Relaxed structures from a DFT study of the reaction Br* + H* → HBr(g) (recombinative desorption) at two neighbouring atoms of a step's edge (Ge-Br and Ge-H) on otherwise H-covered Si(001)-2×1 with unrebonded SB steps

They can include metastable forms and reference structures, such as a clean host or a free molecule. Learned potentials proposed many of the starting structures, and made any amorphous part.

A slab (Ge2H100Si202), relaxed in r2SCAN+rVV10 with the first 128 atoms held:
304
Lattice="15.3748 0 0 0 30.7495 0 0 0 22.5" pbc="T T F"
H 1.922 0.789 6
H 5.766 0.789 6
H 9.609 0.789 6
H 13.453 0.789 6
H 1.922 3.055 6
H 5.766 3.055 6
H 9.609 3.055 6
H 13.453 3.055 6
H 1.922 4.633 6
H 5.766 4.633 6
H 9.609 4.633 6
H 13.453 4.633 6
H 1.922 6.899 6
H 5.766 6.899 6
H 9.609 6.899 6
H 13.453 6.899 6
H 1.922 8.476 6
H 5.766 8.476 6
H 9.609 8.476 6
H 13.453 8.476 6
H 1.922 10.742 6
H 5.766 10.742 6
H 9.609 10.742 6
H 13.453 10.742 6
H 1.922 12.32 6
H 5.766 12.32 6
H 9.609 12.32 6
H 13.453 12.32 6
H 1.922 14.586 6
H 5.766 14.586 6
H 9.609 14.586 6
H 13.453 14.586 6
H 1.922 16.164 6
H 5.766 16.164 6
H 9.609 16.164 6
H 13.453 16.164 6
H 1.922 18.43 6
H 5.766 18.43 6
H 9.609 18.43 6
H 13.453 18.43 6
H 1.922 20.007 6
H 5.766 20.007 6
H 9.609 20.007 6
H 13.453 20.007 6
H 1.922 22.273 6
H 5.766 22.273 6
H 9.609 22.273 6
H 13.453 22.273 6
H 1.922 23.851 6
H 5.766 23.851 6
H 9.609 23.851 6
H 13.453 23.851 6
H 1.922 26.117 6
H 5.766 26.117 6
H 9.609 26.117 6
H 13.453 26.117 6
H 1.922 27.695 6
H 5.766 27.695 6
H 9.609 27.695 6
H 13.453 27.695 6
H 1.922 29.961 6
H 5.766 29.961 6
H 9.609 29.961 6
H 13.453 29.961 6
Si 1.922 1.922 6.968
Si 5.766 1.922 6.968
Si 9.609 1.922 6.968
Si 13.453 1.922 6.968
Si 1.922 5.766 6.968
Si 5.766 5.766 6.968
Si 9.609 5.766 6.968
Si 13.453 5.766 6.968
Si 1.922 9.609 6.968
Si 5.766 9.609 6.968
Si 9.609 9.609 6.968
Si 13.453 9.609 6.968
Si 1.922 13.453 6.968
Si 5.766 13.453 6.968
Si 9.609 13.453 6.968
Si 13.453 13.453 6.968
Si 1.922 17.297 6.968
Si 5.766 17.297 6.968
Si 9.609 17.297 6.968
Si 13.453 17.297 6.968
Si 1.922 21.14 6.968
Si 5.766 21.14 6.968
Si 9.609 21.14 6.968
Si 13.453 21.14 6.968
Si 1.922 24.984 6.968
Si 5.766 24.984 6.968
Si 9.609 24.984 6.968
Si 13.453 24.984 6.968
Si 1.922 28.828 6.968
Si 5.766 28.828 6.968
Si 9.609 28.828 6.968
Si 13.453 28.828 6.968
Si 0 1.922 8.327
Si 3.844 1.922 8.327
Si 7.687 1.922 8.327
Si 11.531 1.922 8.327
Si 0 5.766 8.327
Si 3.844 5.766 8.327
Si 7.687 5.766 8.327
Si 11.531 5.766 8.327
Si 0 9.609 8.327
Si 3.844 9.609 8.327
Si 7.687 9.609 8.327
Si 11.531 9.609 8.327
Si 0 13.453 8.327
Si 3.844 13.453 8.327
Si 7.687 13.453 8.327
Si 11.531 13.453 8.327
Si 0 17.297 8.327
Si 3.844 17.297 8.327
Si 7.687 17.297 8.327
Si 11.531 17.297 8.327
Si 0 21.14 8.327
Si 3.844 21.14 8.327
Si 7.687 21.14 8.327
Si 11.531 21.14 8.327
Si 0 24.984 8.327
Si 3.844 24.984 8.327
Si 7.687 24.984 8.327
Si 11.531 24.984 8.327
Si 0 28.828 8.327
Si 3.844 28.828 8.327
Si 7.687 28.828 8.327
Si 11.531 28.828 8.327
Si 0 0.002 9.624
Si 3.844 0.002 9.624
Si 7.687 0.002 9.624
Si 11.531 0.002 9.624
Si 0 7.686 9.624
Si 3.844 7.686 9.624
Si 7.688 7.686 9.624
Si 11.531 7.686 9.624
Si 0.001 3.844 9.745
Si 3.843 3.844 9.745
Si 7.688 3.844 9.745
Si 11.53 3.844 9.745
Si 3.859 11.512 9.713
Si 7.67 11.514 9.715
Si 11.549 11.513 9.715
Si 15.359 11.512 9.713
Si 3.863 15.373 9.685
Si 7.668 15.371 9.688
Si 11.551 15.371 9.688
Si 15.355 15.373 9.685
Si 3.878 19.218 9.683
Si 7.654 19.218 9.683
Si 11.564 19.218 9.683
Si 15.34 19.218 9.683
Si 3.864 23.066 9.686
Si 7.667 23.066 9.686
Si 11.552 23.066 9.686
Si 15.355 23.066 9.686
Si 3.861 26.924 9.714
Si 7.67 26.924 9.714
Si 11.548 26.924 9.714
Si 15.358 26.924 9.714
Si 1.922 0.021 10.932
Si 5.766 0.006 10.932
Si 9.609 0.021 10.932
Si 13.453 0.007 10.932
Si 1.922 7.666 10.932
Si 5.766 7.68 10.933
Si 9.609 7.666 10.933
Si 13.453 7.681 10.933
Si 1.922 15.329 10.993
Si 9.609 15.325 10.999
Si 1.922 19.218 10.953
Si 9.609 19.216 10.957
Si 1.922 23.109 10.994
Si 9.609 23.11 10.993
Si 1.922 11.442 11.051
Si 9.609 11.44 11.053
Si 5.762 11.516 11.138
Si 13.456 11.516 11.138
Si 5.763 15.387 11.1
Si 13.455 15.387 11.1
Si 5.766 19.218 11.126
Si 13.452 19.218 11.126
Si 5.765 23.052 11.099
Si 13.453 23.052 11.099
Si 5.765 26.919 11.14
Si 13.453 26.92 11.14
Si 1.922 26.994 11.052
Si 9.609 26.995 11.051
Si 1.922 3.843 11.153
Si 5.766 3.843 11.151
Si 9.609 3.843 11.153
Si 13.453 3.843 11.151
Si 1.921 13.382 12.33
Si 9.609 13.377 12.33
Si 1.922 17.287 12.268
Si 9.609 17.284 12.275
Si 1.922 21.15 12.268
Si 9.609 21.152 12.267
Si 1.922 25.055 12.334
Si 9.609 25.055 12.332
Si 1.922 1.831 12.416
Si 5.766 1.825 12.411
Si 9.609 1.831 12.416
Si 13.453 1.825 12.411
Si 1.922 5.856 12.416
Si 5.766 5.861 12.411
Si 9.609 5.856 12.417
Si 13.453 5.861 12.411
Si 1.922 9.487 12.4
Si 5.765 9.501 12.408
Si 9.609 9.486 12.4
Si 13.453 9.502 12.408
Si 1.922 28.949 12.399
Si 5.765 28.935 12.407
Si 9.609 28.95 12.399
Si 13.453 28.935 12.407
Si 5.739 13.479 12.487
Si 13.479 13.479 12.487
Si 5.766 17.295 12.525
Si 13.453 17.295 12.525
Si 5.766 21.144 12.522
Si 13.453 21.144 12.522
Si 5.765 24.957 12.495
Si 13.453 24.957 12.495
Si -0.001 1.21 13.629
Si 3.845 1.21 13.628
Si 7.687 1.21 13.629
Si 11.532 1.21 13.628
Si -0.001 6.476 13.629
Si 3.845 6.476 13.629
Si 7.686 6.477 13.629
Si 11.532 6.476 13.629
Si 0.001 8.888 13.624
Si 3.843 8.888 13.624
Si 7.687 8.888 13.624
Si 11.531 8.888 13.624
Si 0 29.548 13.624
Si 3.843 29.548 13.624
Si 7.688 29.548 13.624
Si 11.531 29.548 13.624
Si 0.081 13.479 13.769
Si 3.762 13.479 13.769
Ge 7.742 13.479 13.8
Ge 11.477 13.478 13.8
Si 0.111 17.298 13.762
Si 3.732 17.298 13.762
Si 7.797 17.307 13.768
Si 11.422 17.306 13.768
Si 0.111 21.14 13.761
Si 3.733 21.14 13.761
Si 7.798 21.148 13.76
Si 11.42 21.147 13.76
Si 0.071 24.957 13.768
Si 3.773 24.958 13.768
Si 7.758 24.962 13.767
Si 11.46 24.962 13.767
H 0.095 12.261 14.64
H 3.749 12.261 14.639
H 0.088 26.175 14.64
H 3.756 26.175 14.64
H 7.775 26.183 14.634
H 11.443 26.181 14.635
H 7.762 12.225 14.694
H 11.456 12.223 14.692
H 3.847 1.738 15.025
H 7.684 1.738 15.025
H 11.535 1.738 15.025
H 15.371 1.739 15.025
H 3.847 5.948 15.025
H 7.684 5.948 15.025
H 11.534 5.948 15.025
H 15.372 5.948 15.025
H 0.008 9.418 15.02
H 3.836 9.417 15.02
H 7.695 9.418 15.02
H 11.524 9.417 15.02
Si 0.717 15.388 14.997
Si 3.127 15.389 14.997
Si 8.406 15.422 15.032
Si 10.811 15.421 15.032
Si 0.719 19.219 14.98
Si 3.126 19.219 14.98
Si 8.406 19.231 14.98
Si 10.813 19.23 14.98
Si 0.716 23.05 14.996
Si 3.128 23.05 14.996
Si 8.404 23.057 14.996
Si 10.815 23.056 14.996
H 0.008 29.018 15.019
H 3.836 29.018 15.019
H 7.695 29.019 15.019
H 11.523 29.019 15.019
H 0.178 15.404 16.389
H 3.665 15.404 16.389
H 7.866 15.444 16.423
H 11.353 15.443 16.423
H 0.182 19.219 16.373
H 3.663 19.219 16.373
H 7.869 19.229 16.373
H 11.349 19.229 16.373
H 0.18 23.032 16.389
H 3.664 23.032 16.389
H 7.867 23.036 16.388
H 11.351 23.036 16.389

A slab (Ge2H98Si202), relaxed in r2SCAN+rVV10 with the first 128 atoms held:
302
Lattice="15.3748 0 0 0 30.7495 0 0 0 22.5" pbc="T T F"
H 1.922 0.789 6
H 5.766 0.789 6
H 9.609 0.789 6
H 13.453 0.789 6
H 1.922 3.055 6
H 5.766 3.055 6
H 9.609 3.055 6
H 13.453 3.055 6
H 1.922 4.633 6
H 5.766 4.633 6
H 9.609 4.633 6
H 13.453 4.633 6
H 1.922 6.899 6
H 5.766 6.899 6
H 9.609 6.899 6
H 13.453 6.899 6
H 1.922 8.476 6
H 5.766 8.476 6
H 9.609 8.476 6
H 13.453 8.476 6
H 1.922 10.742 6
H 5.766 10.742 6
H 9.609 10.742 6
H 13.453 10.742 6
H 1.922 12.32 6
H 5.766 12.32 6
H 9.609 12.32 6
H 13.453 12.32 6
H 1.922 14.586 6
H 5.766 14.586 6
H 9.609 14.586 6
H 13.453 14.586 6
H 1.922 16.164 6
H 5.766 16.164 6
H 9.609 16.164 6
H 13.453 16.164 6
H 1.922 18.43 6
H 5.766 18.43 6
H 9.609 18.43 6
H 13.453 18.43 6
H 1.922 20.007 6
H 5.766 20.007 6
H 9.609 20.007 6
H 13.453 20.007 6
H 1.922 22.273 6
H 5.766 22.273 6
H 9.609 22.273 6
H 13.453 22.273 6
H 1.922 23.851 6
H 5.766 23.851 6
H 9.609 23.851 6
H 13.453 23.851 6
H 1.922 26.117 6
H 5.766 26.117 6
H 9.609 26.117 6
H 13.453 26.117 6
H 1.922 27.695 6
H 5.766 27.695 6
H 9.609 27.695 6
H 13.453 27.695 6
H 1.922 29.961 6
H 5.766 29.961 6
H 9.609 29.961 6
H 13.453 29.961 6
Si 1.922 1.922 6.968
Si 5.766 1.922 6.968
Si 9.609 1.922 6.968
Si 13.453 1.922 6.968
Si 1.922 5.766 6.968
Si 5.766 5.766 6.968
Si 9.609 5.766 6.968
Si 13.453 5.766 6.968
Si 1.922 9.609 6.968
Si 5.766 9.609 6.968
Si 9.609 9.609 6.968
Si 13.453 9.609 6.968
Si 1.922 13.453 6.968
Si 5.766 13.453 6.968
Si 9.609 13.453 6.968
Si 13.453 13.453 6.968
Si 1.922 17.297 6.968
Si 5.766 17.297 6.968
Si 9.609 17.297 6.968
Si 13.453 17.297 6.968
Si 1.922 21.14 6.968
Si 5.766 21.14 6.968
Si 9.609 21.14 6.968
Si 13.453 21.14 6.968
Si 1.922 24.984 6.968
Si 5.766 24.984 6.968
Si 9.609 24.984 6.968
Si 13.453 24.984 6.968
Si 1.922 28.828 6.968
Si 5.766 28.828 6.968
Si 9.609 28.828 6.968
Si 13.453 28.828 6.968
Si 0 1.922 8.327
Si 3.844 1.922 8.327
Si 7.687 1.922 8.327
Si 11.531 1.922 8.327
Si 0 5.766 8.327
Si 3.844 5.766 8.327
Si 7.687 5.766 8.327
Si 11.531 5.766 8.327
Si 0 9.609 8.327
Si 3.844 9.609 8.327
Si 7.687 9.609 8.327
Si 11.531 9.609 8.327
Si 0 13.453 8.327
Si 3.844 13.453 8.327
Si 7.687 13.453 8.327
Si 11.531 13.453 8.327
Si 0 17.297 8.327
Si 3.844 17.297 8.327
Si 7.687 17.297 8.327
Si 11.531 17.297 8.327
Si 0 21.14 8.327
Si 3.844 21.14 8.327
Si 7.687 21.14 8.327
Si 11.531 21.14 8.327
Si 0 24.984 8.327
Si 3.844 24.984 8.327
Si 7.687 24.984 8.327
Si 11.531 24.984 8.327
Si 0 28.828 8.327
Si 3.844 28.828 8.327
Si 7.687 28.828 8.327
Si 11.531 28.828 8.327
Si 0 0.002 9.624
Si 3.844 0.002 9.624
Si 7.688 0.002 9.624
Si 11.531 0.002 9.624
Si 0 7.686 9.624
Si 3.844 7.686 9.624
Si 7.688 7.686 9.624
Si 11.531 7.686 9.624
Si 0 3.844 9.746
Si 3.843 3.844 9.746
Si 7.688 3.844 9.746
Si 11.53 3.844 9.746
Si 3.859 11.513 9.712
Si 7.67 11.515 9.715
Si 11.548 11.515 9.715
Si 15.36 11.513 9.712
Si 3.861 15.373 9.684
Si 7.664 15.37 9.688
Si 11.554 15.37 9.688
Si 15.357 15.372 9.684
Si 3.878 19.218 9.683
Si 7.654 19.217 9.684
Si 11.564 19.217 9.684
Si 15.341 19.218 9.683
Si 3.864 23.065 9.686
Si 7.667 23.065 9.686
Si 11.552 23.065 9.686
Si 15.355 23.065 9.686
Si 3.861 26.923 9.714
Si 7.67 26.923 9.714
Si 11.548 26.923 9.714
Si 15.358 26.923 9.714
Si 1.922 0.021 10.932
Si 5.766 0.007 10.932
Si 9.609 0.021 10.932
Si 13.453 0.007 10.932
Si 1.922 7.667 10.932
Si 5.766 7.68 10.932
Si 9.609 7.666 10.932
Si 13.453 7.68 10.932
Si 1.922 15.33 10.993
Si 9.609 15.325 10.992
Si 1.922 19.218 10.954
Si 9.609 19.213 10.958
Si 1.922 23.109 10.995
Si 9.609 23.109 10.993
Si 1.922 11.442 11.052
Si 9.609 11.442 11.052
Si 5.762 11.513 11.137
Si 13.456 11.513 11.137
Si 5.762 15.386 11.101
Si 13.456 15.386 11.101
Si 5.766 19.216 11.127
Si 13.452 19.216 11.127
Si 5.765 23.051 11.099
Si 13.453 23.051 11.099
Si 5.765 26.919 11.14
Si 13.453 26.919 11.14
Si 1.922 26.994 11.052
Si 9.609 26.994 11.051
Si 1.922 3.844 11.153
Si 5.766 3.844 11.152
Si 9.609 3.845 11.155
Si 13.452 3.844 11.152
Si 1.922 13.384 12.329
Si 9.609 13.374 12.337
Si 1.922 17.287 12.27
Si 9.609 17.277 12.275
Si 1.922 21.15 12.268
Si 9.609 21.151 12.267
Si 1.922 25.055 12.334
Si 9.609 25.055 12.333
Si 1.922 1.831 12.416
Si 5.766 1.826 12.411
Si 9.609 1.831 12.417
Si 13.453 1.826 12.411
Si 1.922 5.856 12.416
Si 5.766 5.863 12.413
Si 9.609 5.859 12.419
Si 13.452 5.863 12.413
Si 1.922 9.487 12.4
Si 5.764 9.501 12.406
Si 9.609 9.488 12.396
Si 13.454 9.501 12.406
Si 1.922 28.95 12.399
Si 5.766 28.935 12.407
Si 9.609 28.949 12.399
Si 13.453 28.935 12.407
Si 5.733 13.47 12.491
Si 13.485 13.471 12.491
Si 5.764 17.291 12.528
Si 13.454 17.291 12.527
Si 5.765 21.142 12.522
Si 13.454 21.143 12.522
Si 5.765 24.956 12.495
Si 13.453 24.956 12.495
Si -0.001 1.21 13.629
Si 3.845 1.21 13.628
Si 7.687 1.21 13.629
Si 11.532 1.21 13.629
Si -0.001 6.477 13.629
Si 3.844 6.477 13.629
Si 7.686 6.483 13.631
Si 11.532 6.483 13.631
Si 0.001 8.888 13.624
Si 3.843 8.888 13.624
Si 7.688 8.897 13.623
Si 11.53 8.897 13.623
Si 0 29.548 13.624
Si 3.843 29.548 13.624
Si 7.688 29.548 13.624
Si 11.531 29.548 13.624
Si 0.085 13.477 13.772
Si 3.758 13.477 13.772
Ge 7.741 13.506 13.791
Ge 11.477 13.506 13.79
Si 0.112 17.297 13.765
Si 3.731 17.297 13.765
Si 7.797 17.306 13.766
Si 11.421 17.306 13.766
Si 0.111 21.139 13.762
Si 3.733 21.139 13.762
Si 7.798 21.148 13.759
Si 11.42 21.148 13.759
Si 0.071 24.957 13.768
Si 3.773 24.957 13.768
Si 7.758 24.962 13.767
Si 11.46 24.962 13.767
H 0.104 12.258 14.64
H 3.739 12.258 14.641
H 0.087 26.174 14.64
H 3.756 26.174 14.64
H 7.775 26.182 14.635
H 11.443 26.181 14.635
H 3.847 1.738 15.025
H 7.684 1.738 15.026
H 11.534 1.738 15.026
H 15.371 1.738 15.025
H 3.846 5.949 15.026
H 15.372 5.949 15.026
H 7.684 5.956 15.028
H 11.535 5.956 15.028
H 0.007 9.419 15.019
H 3.836 9.419 15.019
H 7.695 9.433 15.016
H 11.523 9.433 15.016
Si 0.717 15.388 15
Si 3.127 15.387 15
Si 8.411 15.425 15.049
Si 10.807 15.425 15.049
Si 0.718 19.219 14.981
Si 3.125 19.219 14.981
Si 8.407 19.231 14.981
Si 10.812 19.231 14.981
Si 3.127 23.05 14.996
Si 0.716 23.05 14.996
Si 8.404 23.057 14.996
Si 10.814 23.056 14.996
H 0.008 29.018 15.019
H 3.836 29.018 15.019
H 7.695 29.018 15.019
H 11.523 29.018 15.019
H 0.177 15.403 16.392
H 3.666 15.403 16.392
H 7.858 15.464 16.434
H 11.362 15.464 16.433
H 0.181 19.22 16.374
H 3.662 19.22 16.374
H 7.868 19.228 16.373
H 11.351 19.227 16.373
H 0.18 23.031 16.389
H 3.664 23.031 16.389
H 7.867 23.035 16.389
H 11.352 23.034 16.389
